Relaxed point defects in LiAg4Sb (Cmmm)

Each is one defect in a periodic cell, named by the atoms that it adds and removes. Nearby atoms may have rearranged, and its site needn't be the most stable one. Unless it was free, the lattice is the bulk crystal's, which may come from another functional.

One Ag vacancy (Ag31Li8Sb8), relaxed in r2SCAN:
47
Lattice="8.3942 0 -4.1794 -6.2957 -6.2056 -4.1794 -2.0986 6.2056 -8.3588" pbc="T T T"
Sb -2.087 0.021 -14.623
Li 0.005 0.053 -12.584
Ag 4.199 4.104 -12.55
Li -4.193 -0.029 -12.538
Ag -2.114 2.089 -12.542
Ag 2.113 2.086 -12.531
Sb 2.098 0.004 -10.459
Ag 0.013 2.096 -10.466
Ag -2.095 4.109 -10.462
Ag 2.124 4.134 -10.469
Ag -4.231 -2.066 -10.445
Ag 0.008 -2.1 -10.43
Sb -6.303 0.026 -10.448
Sb -2.084 -0.006 -10.449
Ag -4.196 2.077 -10.432
Ag 4.223 2.092 -10.438
Ag 6.3 4.146 -10.447
Ag -4.2 -4.129 -8.368
Ag -0.024 -4.121 -8.354
Ag -6.288 -2.12 -8.351
Ag -2.108 -2.119 -8.359
Li -4.194 -0.017 -8.355
Li 0.007 -0.032 -8.352
Ag -2.093 2.113 -8.355
Ag 2.094 2.089 -8.358
Ag 6.296 2.113 -8.357
Ag 0.009 4.091 -8.363
Li 2.099 -6.15 -8.309
Ag 2.1 -2.178 -8.32
Li 4.187 -0.03 -8.346
Ag 4.191 4.094 -8.348
Ag -2.089 -4.128 -6.279
Ag 4.181 -2.161 -6.271
Ag 0.001 -2.146 -6.268
Sb 2.091 -0.082 -6.266
Sb -2.114 -0.01 -6.272
Sb 6.308 0.011 -6.268
Ag 0.001 2.069 -6.271
Ag 4.167 2.076 -6.279
Ag -6.298 -4.133 -6.248
Ag -4.214 -2.114 -6.243
Ag -4.177 -4.131 -4.176
Ag 2.102 -2.17 -4.214
Ag -2.103 -2.11 -4.173
Li 0.002 -0.029 -4.184
Li 4.189 -0.043 -4.191
Sb 2.099 -0.008 -2.076

One Li vacancy (Ag32Li7Sb8), relaxed in r2SCAN:
47
Lattice="8.3942 0 -4.1794 -6.2957 -6.2056 -4.1794 -2.0986 6.2056 -8.3588" pbc="T T T"
Sb -2.078 0 -14.648
Li -4.202 0.002 -12.535
Li 0.003 0.002 -12.537
Ag -2.102 2.104 -12.536
Ag 2.102 2.111 -12.539
Ag 4.206 4.119 -12.542
Sb -6.318 0.005 -10.469
Sb -2.102 -0.003 -10.454
Ag 4.202 2.107 -10.456
Ag 2.097 4.137 -10.453
Ag 6.295 4.138 -10.455
Ag -4.202 -2.084 -10.438
Ag 0.003 -2.101 -10.442
Sb 2.096 0.006 -10.449
Ag -4.195 2.093 -10.435
Ag -0.001 2.105 -10.445
Ag -2.1 4.134 -10.446
Ag -4.197 -4.106 -8.357
Ag 0.008 -4.121 -8.36
Ag -6.293 -2.106 -8.357
Ag -2.094 -2.121 -8.354
Ag 2.097 -2.113 -8.359
Li -4.2 -0.002 -8.355
Li 0 0 -8.359
Li 4.2 0.002 -8.363
Ag -2.097 2.113 -8.358
Ag 2.094 2.121 -8.363
Ag 6.293 2.106 -8.361
Ag -0.008 4.121 -8.357
Ag 4.197 4.106 -8.361
Ag -6.295 -4.138 -6.263
Ag -2.097 -4.137 -6.265
Ag 2.1 -4.134 -6.272
Ag -4.202 -2.107 -6.262
Ag 0.001 -2.105 -6.273
Ag 4.195 -2.093 -6.283
Sb -2.096 -0.006 -6.268
Sb 2.102 0.003 -6.263
Ag -0.003 2.101 -6.276
Ag 4.202 2.084 -6.28
Sb 6.318 -0.005 -6.248
Ag -4.206 -4.119 -4.175
Ag -2.102 -2.111 -4.178
Ag 2.102 -2.104 -4.181
Li -0.003 -0.002 -4.18
Li 4.202 -0.002 -4.182
Sb 2.078 0 -2.07
